Relaxed surfaces of Hf2Si3Se (Cmcm)

Miller indices refer to the conventional cell with roughly a = 3.6 Å, b = 31.0 Å, c = 3.6 Å. A slab's termination, or an adsorbate's site, needn't be the most stable one. Unless it was free, the lattice is the bulk crystal's, which may come from another functional.

A (010) slab (4 Hf, 2 Se and 6 Si atoms), relaxed in r2SCAN+rVV10:
12
Lattice="3.6227 0 0 0 3.6199 0 0 0 28.5398" pbc="T T F"
Se 0.906 0 7.38
Hf 2.717 1.81 8.516
Si 2.717 0 10.605
Si 0.906 1.81 10.609
Hf 0.906 0 12.73
Si 2.717 1.81 13.493
Si 0.906 1.81 15.047
Hf 2.717 0 15.809
Si 0.906 0 17.935
Si 2.717 1.81 17.931
Hf 0.906 1.81 20.024
Se 2.717 0 21.16

A (131) slab (20 Hf, 10 Se and 30 Si atoms), relaxed in r2SCAN+rVV10:
60
Lattice="5.1212 0 0 1.2833 16.0373 0 0 0 26.9236" pbc="T T F"
Si 4.466 13.094 7.56
Hf 1.887 12.201 7.68
Se 1.895 4.49 8.03
Si 5.75 9.804 8.243
Hf 4.453 3.635 8.343
Si 3.174 9.827 8.266
Se 4.461 6.526 8.589
Si 0.63 1.244 8.761
Si 3.145 1.265 8.772
Hf 1.901 7.447 9.03
Si 3.125 14.328 9.007
Hf 5.697 14.913 9.456
Hf 4.475 11.664 9.979
Si 1.948 12.444 10.211
Hf 1.896 3.016 10.54
Si 3.181 9.264 10.699
Si 5.755 9.265 10.695
Se 4.46 4.026 10.851
Si 0.604 0.657 11.204
Si 3.19 0.661 11.2
Se 1.906 5.91 11.192
Hf 4.467 6.895 11.428
Si 5.732 13.562 11.767
Hf 3.193 14.326 11.909
Hf 1.896 11.022 12.497
Si 4.465 11.749 12.664
Hf 4.469 2.38 13.018
Se 1.908 3.366 13.221
Si 3.199 8.657 13.212
Si 5.749 8.651 13.21
Si 0.632 0.028 13.713
Si 3.182 0.021 13.711
Se 4.473 5.312 13.702
Hf 1.911 6.298 13.906
Si 3.199 12.967 14.26
Hf 5.768 13.694 14.427
Hf 4.471 10.389 15.015
Si 1.932 11.154 15.157
Hf 1.913 1.783 15.496
Se 4.475 2.768 15.732
Si 0.656 8.021 15.719
Si 3.191 8.017 15.723
Se 1.92 4.652 16.072
Si 1.909 15.451 16.229
Si 4.483 15.452 16.224
Hf 4.485 5.662 16.384
Si 5.716 12.271 16.713
Hf 3.189 13.052 16.944
Hf 1.967 9.803 17.467
Hf 4.48 1.231 17.893
Si 4.539 10.387 17.916
Si 0.629 7.435 18.162
Si 3.236 7.413 18.152
Se 1.92 2.153 18.334
Hf 1.927 5.044 18.58
Si 1.914 14.912 18.68
Si 4.49 14.888 18.658
Se 4.486 4.188 18.894
Hf 5.777 12.515 19.244
Si 3.198 11.621 19.363

A (151) slab (20 Hf, 10 Se and 30 Si atoms), relaxed in r2SCAN+rVV10:
60
Lattice="5.1212 0 0 -1.2753 16.8352 0 0 0 26.0179" pbc="T T F"
Se 1.911 3.039 7.667
Si 0.643 13.355 7.733
Hf 4.471 2.155 7.851
Si 1.905 16.548 7.949
Si -0.648 16.551 7.927
Si -0.719 11.55 8.304
Hf 3.185 14.103 8.325
Hf 1.852 10.821 8.421
Se 4.471 4.981 8.497
Si 0.624 8.307 8.616
Si 3.168 8.323 8.616
Hf 1.908 5.833 9.067
Hf 1.905 1.209 9.927
Si -0.662 15.6 10.249
Si 3.199 12.366 10.301
Si 1.914 15.602 10.255
Se 4.466 2.163 10.389
Hf -0.65 9.858 10.616
Hf 0.609 13.136 10.589
Se 1.91 3.988 10.984
Si 0.638 7.379 10.968
Si 3.183 7.38 10.966
Si 1.906 10.523 10.977
Hf 4.47 4.927 11.357
Hf 4.468 0.211 12.297
Se 1.908 1.159 12.631
Si -0.643 14.605 12.632
Si 1.899 14.608 12.643
Si 0.612 11.48 12.728
Hf 1.929 8.84 13.025
Hf 3.176 12.173 12.993
Si -0.628 9.533 13.29
Se 4.473 3.019 13.387
Si 0.627 6.407 13.386
Si 3.206 6.405 13.375
Hf 1.913 3.967 13.721
Hf 0.635 16.086 14.661
Se 4.47 0.189 15.034
Si 3.2 10.49 15.041
Si -0.654 13.633 15.05
Si 1.922 13.633 15.052
Hf 4.496 7.877 15.429
Hf 0.634 11.155 15.402
Se 1.914 2.015 15.629
Si 1.906 8.647 15.717
Si 0.646 5.412 15.769
Si 3.192 5.411 15.763
Hf 4.475 2.968 16.091
Hf 3.197 15.18 16.951
Si -0.64 12.706 17.402
Si 1.937 12.69 17.402
Se 0.634 16.032 17.521
Hf 3.253 10.191 17.597
Hf 1.92 6.909 17.693
Si 0.704 9.462 17.714
Si 0.632 4.462 18.091
Si 3.2 4.465 18.069
Hf 1.909 2.022 18.167
Si 4.462 7.657 18.285
Se 4.47 1.139 18.351

A (171) slab (20 Hf, 10 Se and 30 Si atoms), relaxed in r2SCAN+rVV10:
60
Lattice="5.1212 0 0 1.2873 17.9656 0 0 0 25.0832" pbc="T T F"
Se 1.915 2.368 7.401
Si 3.196 10.669 7.727
Si 0.609 5.627 7.905
Si 3.183 5.606 7.925
Hf 4.416 8.097 8.048
Si 1.843 8.784 8.02
Hf 4.47 3.164 8.051
Si 1.913 13.703 8.332
Hf 5.741 11.274 8.409
Si 4.46 13.7 8.354
Hf 5.756 16.081 8.506
Se 3.196 16.924 8.458
Se 4.472 0.905 9.53
Hf 1.911 1.809 10.075
Si 0.623 4.325 10.12
Si 3.198 4.321 10.125
Hf 1.908 6.816 10.107
Si 5.763 9.314 10.13
Si 4.465 7.391 10.526
Hf 3.171 10.037 10.524
Si 1.893 12.504 10.532
Si 4.475 12.502 10.537
Hf 3.187 14.952 10.523
Se 5.749 15.839 11.034
Se 3.196 17.607 11.821
Hf 4.471 0.535 12.329
Si 0.643 2.995 12.315
Si 3.183 2.996 12.332
Hf 4.483 5.461 12.331
Si 3.177 8.105 12.393
Si 1.924 6.111 12.69
Hf 5.74 8.755 12.752
Si 1.919 11.22 12.751
Si 4.458 11.221 12.768
Hf 5.752 13.681 12.755
Se 3.192 14.574 13.262
Se 5.761 16.343 14.05
Si 0.627 1.714 14.546
Si 3.208 1.712 14.551
Hf 1.93 4.179 14.559
Si 0.636 6.825 14.558
Hf 3.202 17.23 14.56
Si 4.459 4.902 14.953
Hf 3.193 7.4 14.976
Si 1.903 9.895 14.958
Si 4.478 9.891 14.963
Hf 3.191 12.407 15.009
Se 5.75 13.311 15.553
Se 3.193 15.258 16.625
Hf 5.754 16.1 16.578
Si 0.641 0.516 16.729
Hf 4.482 2.942 16.674
Si 3.189 0.513 16.751
Hf 0.685 6.119 17.036
Hf 5.753 11.052 17.033
Si 3.258 5.432 17.063
Si 1.918 8.61 17.158
Si 4.492 8.589 17.178
Si 1.905 3.548 17.357
Se 3.186 11.848 17.682

A (151) slab (20 Hf, 10 Se and 30 Si atoms), relaxed in r2SCAN+rVV10:
60
Lattice="5.1212 0 0 -1.2753 16.8352 0 0 0 26.826" pbc="T T F"
Hf -0.674 9.858 7.679
Si 1.898 10.723 7.712
Se 1.907 4.162 7.777
Si 0.612 7.442 7.908
Si 3.187 7.425 7.89
Hf 4.468 5.035 8.321
Se 1.894 0.919 9.253
Si 0.565 11.719 9.34
Hf 4.452 0.083 9.406
Si -0.64 14.549 9.538
Si 1.861 14.574 9.552
Hf 1.913 8.933 9.885
Hf 3.134 12.152 9.873
Se 4.464 2.985 10.071
Si 0.62 6.459 10.231
Si 3.193 6.459 10.229
Si -0.613 9.639 10.217
Hf 1.905 3.958 10.501
Hf 0.622 16.071 11.563
Se 4.459 0.185 11.945
Si 3.175 10.495 11.939
Si -0.674 13.658 11.884
Si 1.917 13.659 11.879
Hf 0.63 11.223 12.202
Hf 4.455 7.885 12.256
Se 1.906 2.037 12.503
Si 1.902 8.568 12.532
Si 0.638 5.425 12.573
Si 3.184 5.42 12.57
Hf 4.468 2.987 12.898
Hf 3.192 15.105 13.928
Si 0.636 9.523 14.294
Si -0.645 12.672 14.256
Si 1.901 12.666 14.253
Se 0.632 16.055 14.323
Hf 1.909 6.869 14.624
Hf 3.205 10.207 14.57
Se 4.476 1.072 14.881
Si 0.622 4.432 14.947
Si 3.213 4.434 14.942
Si 4.485 7.597 14.887
Hf 1.917 2.021 15.263
Hf 0.634 14.134 16.325
Si 3.152 8.452 16.609
Si -0.654 11.632 16.597
Si 1.919 11.632 16.595
Se 3.196 15.107 16.755
Hf 0.625 9.158 16.941
Hf 4.526 5.939 16.953
Si 0.678 3.517 17.274
Si 3.178 3.542 17.288
Hf 4.484 1.174 17.42
Si 1.973 6.373 17.486
Se 1.92 0.337 17.573
Hf 3.192 13.057 18.505
Si -0.648 10.667 18.936
Si 1.927 10.65 18.918
Se 0.632 13.93 19.049
Si 0.641 7.369 19.114
Hf 3.213 8.233 19.147

A (121) slab (36 Hf, 18 Se and 54 Si atoms), relaxed in r2SCAN+rVV10:
108
Lattice="5.1212 0 0 0.004 31.5595 0 0 0 26.2909" pbc="T T F"
Se 0.621 21.67 7.715
Si 1.909 27.033 7.705
Si 4.478 27.136 7.716
Si 1.928 14.193 7.759
Hf 4.463 13.285 7.965
Hf 3.181 20.849 8.086
Se 3.183 23.766 8.141
Si 1.88 31.287 8.128
Hf 4.438 0.487 8.544
Hf 0.618 24.752 8.516
Si 3.216 10.933 8.722
Si 0.627 10.962 8.739
Si 1.881 18.497 8.668
Si 4.476 18.472 8.658
Si 0.547 29.467 8.862
Se 4.477 5.636 8.978
Si 0.575 15.511 9.115
Hf 3.113 28.952 9.225
Hf 1.918 4.815 9.343
Se 1.919 7.7 9.325
Hf 3.148 16.156 9.513
Hf 4.483 8.652 9.702
Si 3.194 2.484 9.937
Si 0.615 2.474 9.952
Si 1.894 26.606 10.116
Si 4.46 26.608 10.112
Hf 1.938 12.94 10.268
Hf 0.622 20.372 10.313
Si 4.528 13.739 10.464
Se 3.185 21.398 10.562
Se 0.627 23.311 10.764
Si 4.531 30.859 10.791
Hf 1.93 0.137 10.914
Hf 3.189 24.303 10.956
Si 1.921 18.065 11.131
Si 4.453 18.061 11.134
Si 0.631 10.6 11.222
Si 3.214 10.602 11.218
Hf 4.472 4.353 11.602
Hf 0.627 28.492 11.686
Se 1.913 5.355 11.816
Si 3.175 14.962 11.93
Si 3.173 29.261 11.858
Se 4.478 7.291 12.002
Hf 0.636 15.746 12.018
Hf 1.921 8.308 12.109
Si 0.632 2.058 12.503
Si 3.178 2.053 12.504
Si 1.919 26.193 12.628
Si 4.466 26.192 12.628
Hf 4.476 12.502 12.843
Hf 3.195 19.913 12.829
Si 1.92 13.202 12.935
Se 0.633 20.913 12.968
Se 3.197 22.894 13.323
Si 1.91 30.606 13.356
Hf 4.475 31.305 13.448
Hf 0.635 23.895 13.462
Si 1.911 17.614 13.663
Si 4.486 17.616 13.663
Si 0.648 10.195 13.787
Si 3.194 10.19 13.788
Hf 1.905 3.94 14.182
Se 4.469 4.957 14.289
Hf 3.194 28.061 14.273
Si 0.657 14.546 14.433
Si 0.655 28.845 14.361
Se 1.913 6.892 14.475
Hf 3.203 15.315 14.605
Hf 4.475 7.895 14.688
Si 0.612 1.646 15.073
Si 3.195 1.648 15.069
Si 1.909 25.743 15.16
Si 4.499 25.746 15.157
Hf 0.641 19.505 15.335
Hf 1.896 12.111 15.377
Si 4.42 12.948 15.5
Se 3.203 20.497 15.527
Se 0.645 22.41 15.729
Si 4.423 30.068 15.827
Hf 3.208 23.435 15.978
Hf 1.892 30.867 16.023
Si 1.936 17.201 16.175
Si 4.491 17.199 16.178
Si 3.211 9.774 16.339
Si 0.632 9.764 16.353
Hf 4.464 3.596 16.589
Hf 0.682 27.651 16.778
Hf 1.908 7.433 16.947
Se 1.907 4.548 16.966
Hf 0.717 14.856 17.065
Si 3.255 28.296 17.175
Se 4.47 6.612 17.312
Si 3.283 14.341 17.429
Si 0.61 1.315 17.569
Si 3.199 1.286 17.552
Si 1.949 25.31 17.623
Si 4.475 25.335 17.633
Hf 4.509 11.761 17.746
Hf 3.212 19.055 17.775
Si 1.95 12.52 18.163
Se 0.647 20.041 18.15
Hf 0.649 22.959 18.205
Hf 4.488 30.523 18.326
Si 1.902 29.614 18.532
Si 4.473 16.671 18.574
Si 1.921 16.774 18.586
Se 3.209 22.137 18.576

A (150) slab (16 Hf, 8 Se and 24 Si atoms), relaxed in r2SCAN+rVV10:
48
Lattice="3.6227 0 0 0 18.0094 0 0 0 26.9817" pbc="T T F"
Se 0.906 11.951 7.481
Si 0.906 15.728 7.502
Si 0.906 3.287 8.048
Hf 0.906 0.342 8.094
Si 0.906 7.072 8.515
Hf 2.717 13.694 8.573
Si 2.717 2.118 8.959
Si 2.717 16.503 8.994
Hf 0.906 9.679 9.214
Hf 2.717 5.013 9.454
Si 2.717 7.736 10.059
Se 2.717 11.35 10.222
Se 0.906 13.923 10.634
Si 0.906 17.537 10.612
Hf 0.906 2.31 11.001
Si 0.906 5.284 11.416
Hf 2.717 15.714 11.684
Si 0.906 8.634 11.764
Si 2.717 0.464 12.097
Si 2.717 3.913 12.186
Hf 0.906 11.351 12.267
Hf 2.717 6.781 12.79
Si 2.717 9.51 13.323
Se 2.717 13.149 13.253
Si 0.906 1.404 13.659
Se 0.906 15.774 13.729
Hf 0.906 4.132 14.191
Hf 2.717 17.572 14.714
Si 0.906 7.001 14.795
Si 0.906 10.45 14.884
Si 2.717 2.28 15.218
Hf 0.906 13.209 15.297
Si 2.717 5.63 15.566
Hf 2.717 8.603 15.981
Se 2.717 15 16.348
Si 2.717 11.387 16.37
Se 0.906 17.574 16.76
Si 0.906 3.178 16.923
Hf 0.906 5.901 17.528
Hf 2.717 1.235 17.767
Si 0.906 8.795 18.023
Si 0.906 12.42 17.988
Hf 0.906 15.229 18.409
Si 2.717 3.842 18.467
Si 2.717 7.627 18.934
Hf 2.717 10.571 18.888
Si 2.717 13.195 19.48
Se 2.717 16.972 19.501

A (111) slab (20 Hf, 10 Se and 30 Si atoms), relaxed in r2SCAN+rVV10:
60
Lattice="5.1212 0 0 -1.2793 15.6231 0 0 0 27.0821" pbc="T T F"
Si 3.188 11.706 7.645
Si 4.439 0.391 7.727
Si 0.64 11.808 7.651
Hf 1.881 1.192 8.08
Se 1.914 6.405 8.143
Se -0.649 8.497 8.369
Hf 4.478 5.603 8.566
Si 1.829 14.246 8.581
Hf 1.908 9.504 8.662
Hf -0.725 13.757 9.001
Si 0.633 3.308 9.298
Si 3.181 3.299 9.317
Si 0.624 11.491 10.081
Si 3.179 11.488 10.082
Si 1.973 0.166 10.4
Hf 4.491 1.035 10.468
Hf 1.911 5.287 10.842
Se 4.472 6.326 10.993
Se 1.913 8.258 11.039
Hf -0.647 9.269 11.125
Hf 1.911 13.509 11.466
Si -0.664 14.294 11.579
Si 0.619 3.064 11.889
Si 3.2 3.066 11.884
Si 0.628 11.292 12.632
Si 3.199 11.297 12.631
Si 4.463 0.103 12.977
Hf 1.898 0.839 13.034
Hf 4.47 5.063 13.402
Se 1.912 6.07 13.462
Se -0.645 8.084 13.62
Hf 1.918 9.091 13.68
Hf -0.63 13.316 14.048
Si 1.926 14.051 14.106
Si 0.64 2.863 14.45
Si 3.19 2.857 14.451
Si 0.648 11.091 15.193
Si 3.189 11.088 15.198
Si 0.652 15.484 15.503
Hf 4.477 0.645 15.616
Hf 1.914 4.885 15.957
Se 4.476 5.896 16.043
Se 1.916 7.828 16.089
Hf -0.644 8.868 16.24
Hf 1.897 13.119 16.614
Si -0.706 13.989 16.682
Si 0.644 2.664 17.001
Si 3.209 2.666 17
Si 0.634 10.847 17.784
Si 3.208 10.855 17.765
Hf 1.992 0.397 18.081
Hf 4.48 4.651 18.42
Hf 1.91 8.552 18.516
Si 3.28 15.532 18.501
Se 1.916 5.658 18.713
Se 4.475 7.749 18.939
Hf -0.613 12.962 19.002
Si 0.627 2.346 19.431
Si 3.2 2.449 19.437
Si 1.949 13.763 19.355

A (121) slab (36 Hf, 18 Se and 54 Si atoms), relaxed in r2SCAN+rVV10:
108
Lattice="5.1212 0 0 0.004 31.5595 0 0 0 26.4493" pbc="T T F"
Si 1.884 18.792 7.715
Si 4.489 18.793 7.697
Se 1.904 6.093 7.82
Si 3.213 30.163 7.861
Hf 0.631 29.273 8.048
Si 3.198 15.832 8.108
Hf 4.464 5.237 8.173
Se 4.465 8.297 8.181
Hf 0.618 16.558 8.558
Si 0.632 2.88 8.758
Si 3.169 2.902 8.761
Hf 1.907 9.009 8.765
Si 1.914 26.946 8.809
Si 4.498 26.923 8.789
Si 1.863 14.128 9.086
Se 0.645 21.761 9.127
Hf 3.202 20.749 9.21
Si 1.867 31.497 9.215
Hf 4.426 13.433 9.327
Se 3.205 23.697 9.419
Hf 4.433 0.567 9.612
Hf 0.647 24.626 9.805
Si 0.62 11.064 10.029
Si 3.184 11.05 10.051
Si 1.911 18.448 10.117
Si 4.47 18.451 10.115
Hf 1.905 4.759 10.403
Hf 3.223 28.924 10.379
Se 4.467 5.822 10.625
Si 0.69 29.73 10.556
Se 1.907 7.7 10.912
Si 0.641 15.319 10.873
Hf 3.177 16.139 10.977
Hf 4.468 8.768 11.06
Si 3.205 2.464 11.247
Si 0.616 2.46 11.254
Si 1.925 26.576 11.293
Si 4.491 26.577 11.286
Hf 0.636 20.39 11.639
Hf 1.891 12.94 11.727
Se 3.197 21.339 11.831
Si 4.45 13.674 11.924
Si 4.469 30.949 12.041
Hf 1.923 0.168 12.109
Se 0.639 23.281 12.113
Hf 3.2 24.262 12.203
Si 0.63 10.645 12.637
Si 3.188 10.65 12.638
Si 1.909 18.047 12.625
Si 4.467 18.056 12.632
Hf 4.477 4.311 12.896
Hf 0.651 28.48 12.933
Si 3.215 29.191 13.035
Se 1.914 5.325 13.052
Se 4.474 7.338 13.398
Si 3.178 15.032 13.414
Hf 0.62 15.743 13.516
Hf 1.912 8.352 13.554
Si 0.637 2.018 13.813
Si 3.2 2.013 13.812
Si 1.925 26.167 13.818
Si 4.484 26.175 13.824
Hf 3.192 19.961 14.246
Hf 4.466 12.496 14.34
Se 0.632 20.942 14.337
Si 1.923 13.274 14.409
Si 1.943 30.549 14.525
Se 3.196 22.884 14.619
Hf 4.502 31.283 14.722
Hf 0.636 23.833 14.81
Si 0.652 10.203 15.195
Si 3.183 10.2 15.202
Si 1.901 17.646 15.164
Si 4.468 17.647 15.157
Hf 1.92 3.896 15.389
Se 4.481 4.963 15.538
Hf 3.216 28.084 15.472
Si 0.631 28.904 15.577
Se 1.922 6.841 15.824
Si 0.581 14.493 15.893
Hf 4.483 7.904 16.046
Hf 3.17 15.299 16.071
Si 1.923 25.771 16.334
Si 4.481 25.775 16.332
Si 0.648 1.599 16.42
Si 3.204 1.613 16.399
Hf 0.625 19.597 16.645
Hf 1.956 12.097 16.837
Se 3.188 20.525 17.031
Hf 1.967 30.79 17.122
Si 4.525 12.725 17.234
Hf 3.19 23.474 17.239
Se 0.627 22.462 17.323
Si 4.53 30.095 17.363
Si 4.479 17.277 17.64
Hf 4.482 3.654 17.684
Si 0.636 9.783 17.692
Si 3.219 9.762 17.689
Si 1.895 17.3 17.66
Hf 0.653 27.665 17.892
Se 1.923 4.367 18.269
Hf 1.925 7.426 18.276
Si 3.195 28.391 18.341
Hf 0.64 14.95 18.401
Se 4.485 6.571 18.629
Si 3.18 14.06 18.588
Si 4.509 25.431 18.734
Si 1.904 25.43 18.752

A (121) slab (36 Hf, 18 Se and 54 Si atoms), relaxed in r2SCAN+rVV10 with the first 39 atoms held:
108
Lattice="5.1212 0 0 0.004 31.5595 0 0 0 26.1077" pbc="T T F"
Hf 4.477 8.752 11.028
Si 0.635 2.457 11.29
Si 3.195 2.458 11.29
Si 1.918 26.609 11.369
Si 4.479 26.609 11.369
Hf 0.637 20.315 11.632
Hf 1.916 12.913 11.712
Si 4.477 13.667 11.836
Se 3.197 21.317 11.797
Se 0.637 23.321 12.126
Si 4.479 30.972 12.087
Hf 1.914 0.166 12.211
Hf 3.197 24.324 12.291
Si 0.635 10.621 12.633
Si 3.195 10.622 12.633
Si 1.916 18.03 12.553
Si 4.477 18.029 12.553
Hf 4.475 4.327 12.895
Hf 0.637 28.485 12.975
Se 1.914 5.33 13.06
Si 3.197 29.239 13.099
Se 4.475 7.334 13.389
Si 3.195 14.984 13.35
Hf 0.635 15.738 13.474
Hf 1.914 8.336 13.554
Si 0.633 2.042 13.817
Si 3.193 2.042 13.817
Si 1.916 26.194 13.896
Si 4.477 26.193 13.896
Hf 4.475 12.497 14.239
Hf 3.195 19.899 14.158
Se 0.635 20.902 14.323
Si 1.914 13.251 14.363
Si 1.916 30.556 14.613
Se 3.195 22.906 14.653
Hf 4.477 31.31 14.737
Hf 0.635 23.908 14.818
Si 1.914 17.614 15.08
Si 4.475 17.614 15.08
Si 4.495 18.79 7.638
Si 3.208 11.442 7.711
Si 0.649 11.515 7.733
Si 1.904 18.773 7.665
Se 1.907 6.057 7.809
Si 3.212 30.178 7.911
Si 3.169 15.82 8.069
Hf 0.63 29.291 8.103
Hf 4.467 5.236 8.181
Se 4.471 8.158 8.208
Hf 0.612 16.518 8.491
Hf 1.908 9.149 8.57
Si 0.635 2.857 8.802
Si 3.175 2.888 8.805
Si 1.854 13.989 8.883
Si 1.916 26.979 8.88
Si 4.493 26.955 8.875
Se 0.647 21.76 9.137
Hf 4.416 13.392 9.2
Hf 3.205 20.739 9.195
Si 1.869 31.505 9.271
Se 3.202 23.725 9.466
Hf 4.432 0.565 9.654
Hf 0.643 24.654 9.846
Si 4.478 18.426 10.046
Si 0.627 11.042 10.125
Si 3.184 11.041 10.121
Si 1.914 18.421 10.058
Hf 1.909 4.771 10.413
Hf 3.222 28.95 10.439
Se 4.472 5.82 10.643
Si 0.691 29.737 10.611
Se 1.914 7.742 10.845
Si 0.694 15.277 10.781
Hf 3.212 16.111 10.921
Si 0.651 10.205 15.185
Si 3.193 10.203 15.189
Hf 1.914 3.921 15.402
Se 4.479 4.985 15.543
Hf 3.194 28.102 15.539
Si 0.609 28.902 15.614
Se 1.923 6.855 15.826
Si 0.587 14.498 15.837
Hf 4.485 7.914 16.033
Hf 3.179 15.28 16.013
Si 0.635 1.639 16.44
Si 3.201 1.647 16.421
Si 1.908 25.754 16.47
Si 4.489 25.762 16.483
Hf 0.633 19.557 16.61
Hf 1.96 12.106 16.792
Se 3.196 20.497 16.991
Hf 3.198 23.422 17.105
Si 4.529 12.724 17.176
Hf 1.968 30.85 17.177
Se 0.637 22.572 17.422
Si 4.543 30.162 17.406
Si 4.483 17.25 17.572
Si 1.904 17.273 17.587
Hf 4.482 3.695 17.7
Si 0.629 9.806 17.675
Si 3.233 9.785 17.671
Hf 0.649 27.719 17.887
Se 1.922 4.408 18.281
Hf 1.929 7.462 18.274
Hf 0.644 14.934 18.346
Si 3.168 28.53 18.358
Si 3.188 14.053 18.541
Se 4.487 6.613 18.638

A (041) slab (16 Hf, 8 Se and 24 Si atoms), relaxed in r2SCAN+rVV10:
48
Lattice="3.6199 0 0 1.8099 17.1738 0 0 0 27.3525" pbc="T T F"
Se 3.62 5.922 7.455
Si 3.62 14.83 7.487
Si 3.62 2.175 7.819
Si 3.62 10.92 8.022
Hf 1.81 16.685 8.555
Hf 1.81 4.275 8.696
Hf 1.81 13.095 8.81
Hf 3.62 8.365 8.955
Si 1.81 1.503 9.352
Si 1.81 10.378 9.607
Si 3.62 15.079 9.79
Se 1.81 6.781 10.119
Se 3.62 4.258 10.778
Si 3.62 12.927 10.794
Si 3.62 0.651 11.055
Si 3.62 9.621 11.399
Hf 1.81 15.117 11.784
Hf 1.81 2.568 11.973
Hf 3.62 6.965 12.164
Hf 1.81 11.555 12.243
Si 3.62 17.06 12.658
Si 1.81 8.896 13.028
Si 3.62 13.642 13.11
Se 1.81 5.284 13.328
Se 3.62 2.719 14.024
Si 3.62 11.535 14.242
Si 1.81 16.282 14.324
Si 3.62 8.117 14.694
Hf 1.81 13.622 15.11
Hf 1.81 1.039 15.189
Hf 3.62 5.435 15.38
Hf 1.81 10.06 15.568
Si 3.62 15.556 15.953
Si 1.81 7.353 16.298
Se 1.81 3.745 16.575
Si 3.62 12.25 16.558
Se 3.62 1.222 17.234
Si 3.62 10.098 17.562
Si 1.81 14.799 17.746
Si 3.62 6.501 18.001
Hf 3.62 16.813 18.398
Hf 1.81 12.082 18.543
Hf 3.62 3.728 18.656
Hf 1.81 8.492 18.798
Si 3.62 14.258 19.33
Si 1.81 5.828 19.533
Se 1.81 2.082 19.897
Si 3.62 10.348 19.865

A (021) slab (12 Hf, 6 Se and 18 Si atoms), relaxed in r2SCAN+rVV10:
36
Lattice="3.6199 0 0 1.8099 15.9865 0 0 0 25.4746" pbc="T T F"
Si 3.62 10.731 7.648
Se 3.62 5.76 7.984
Hf 1.81 12.86 8.07
Si 3.62 14.918 8.208
Hf 3.62 8.363 9.021
Si 3.62 2.177 9.082
Si 1.81 10.454 9.304
Hf 1.81 4.369 9.525
Si 3.62 13.312 9.925
Hf 1.81 15.613 10.217
Se 1.81 7.093 10.491
Si 1.81 1.77 10.695
Si 3.62 10.121 11.184
Se 3.62 4.786 11.557
Hf 1.81 12.202 11.575
Si 3.62 14.483 11.957
Si 3.62 1.307 12.539
Hf 3.62 7.694 12.45
Si 1.81 9.754 12.936
Hf 1.81 3.366 13.025
Si 3.62 12.564 13.518
Se 1.81 6.275 13.917
Hf 1.81 14.845 13.9
Si 1.81 0.94 14.29
Si 3.62 9.29 14.779
Se 3.62 3.968 14.983
Hf 1.81 11.434 15.257
Si 3.62 13.735 15.55
Hf 3.62 6.692 15.95
Si 3.62 0.607 16.171
Si 1.81 8.884 16.393
Hf 1.81 2.698 16.454
Si 3.62 12.129 17.266
Hf 1.81 14.188 17.405
Se 1.81 5.301 17.49
Si 1.81 0.33 17.826

A (101) slab (36 Hf, 18 Se and 54 Si atoms), relaxed in r2SCAN+rVV10:
108
Lattice="5.1212 0 0 0 31.1412 0 0 0 25.2425" pbc="T T F"
Se 1.918 22.255 7.316
Se 4.478 24.457 7.316
Si 4.515 16.192 7.364
Si 1.954 30.52 7.364
Si 4.477 3.558 7.632
Si 1.924 3.665 7.636
Si 4.485 11.906 7.636
Si 1.916 12.012 7.632
Hf 1.949 17.022 7.652
Hf 4.51 29.69 7.652
Hf 4.475 21.457 7.786
Hf 1.914 25.255 7.786
Si 3.288 1.069 8.372
Si 0.727 14.502 8.372
Se 0.647 6.797 8.617
Se 3.208 8.773 8.617
Si 0.643 19.227 8.713
Si 3.204 19.235 8.702
Si 0.643 27.477 8.702
Si 3.204 27.484 8.713
Hf 0.72 1.513 8.822
Hf 3.212 5.792 8.848
Hf 0.652 9.779 8.848
Hf 3.28 14.057 8.822
Hf 4.463 17.061 10.036
Hf 1.902 29.651 10.036
Si 1.935 3.683 10.088
Si 4.502 3.684 10.086
Si 1.941 11.886 10.086
Si 4.496 11.887 10.088
Si 1.863 16.205 10.056
Hf 1.92 21.314 10.087
Se 4.482 22.395 10.123
Se 1.922 24.316 10.123
Hf 4.48 25.398 10.087
Si 4.424 30.507 10.056
Hf 3.211 1.562 11.319
Hf 0.645 5.828 11.299
Se 3.205 6.808 11.341
Se 0.644 8.763 11.341
Hf 3.206 9.742 11.299
Hf 0.651 14.008 11.319
Si 0.638 19.19 11.319
Si 3.208 19.185 11.322
Si 0.648 27.527 11.322
Si 3.198 27.521 11.319
Si 0.665 0.77 11.36
Si 3.226 14.801 11.36
Si 1.924 3.686 12.621
Si 4.485 3.685 12.621
Si 1.924 11.886 12.621
Si 4.485 11.884 12.621
Si 4.485 16.379 12.621
Hf 1.924 17.072 12.621
Hf 4.485 21.29 12.621
Se 1.924 22.322 12.621
Se 4.485 24.39 12.621
Hf 1.924 25.422 12.621
Hf 4.485 29.639 12.621
Si 1.924 30.333 12.621
Si 3.182 0.77 13.882
Hf 0.637 1.562 13.923
Hf 3.203 5.828 13.943
Se 0.643 6.808 13.901
Se 3.203 8.763 13.901
Hf 0.642 9.742 13.943
Hf 3.197 14.008 13.923
Si 0.622 14.801 13.882
Si 0.639 19.185 13.92
Si 3.21 19.19 13.923
Si 0.65 27.521 13.923
Si 3.2 27.527 13.92
Se 4.487 22.395 15.119
Se 1.926 24.316 15.119
Si 1.913 3.683 15.155
Si 4.467 3.684 15.157
Si 1.907 11.886 15.157
Si 4.473 11.887 15.155
Si 1.985 16.205 15.187
Hf 4.506 17.061 15.206
Hf 1.928 21.314 15.155
Hf 4.489 25.398 15.155
Hf 1.946 29.651 15.206
Si 4.545 30.507 15.187
Hf 3.128 1.513 16.42
Hf 0.636 5.792 16.395
Hf 3.196 9.779 16.395
Hf 0.568 14.057 16.42
Si 0.644 19.235 16.541
Si 3.205 19.227 16.529
Si 0.644 27.484 16.529
Si 3.205 27.477 16.541
Se 3.201 6.797 16.626
Se 0.64 8.773 16.626
Si 0.56 1.069 16.871
Si 3.121 14.502 16.871
Hf 4.494 21.457 17.456
Hf 1.934 25.255 17.456
Si 4.493 3.558 17.611
Si 1.924 3.665 17.607
Si 4.484 11.906 17.607
Si 1.932 12.012 17.611
Hf 1.898 17.022 17.59
Hf 4.459 29.69 17.59
Si 4.454 16.192 17.878
Se 1.93 22.255 17.927
Se 4.491 24.457 17.927
Si 1.894 30.52 17.878
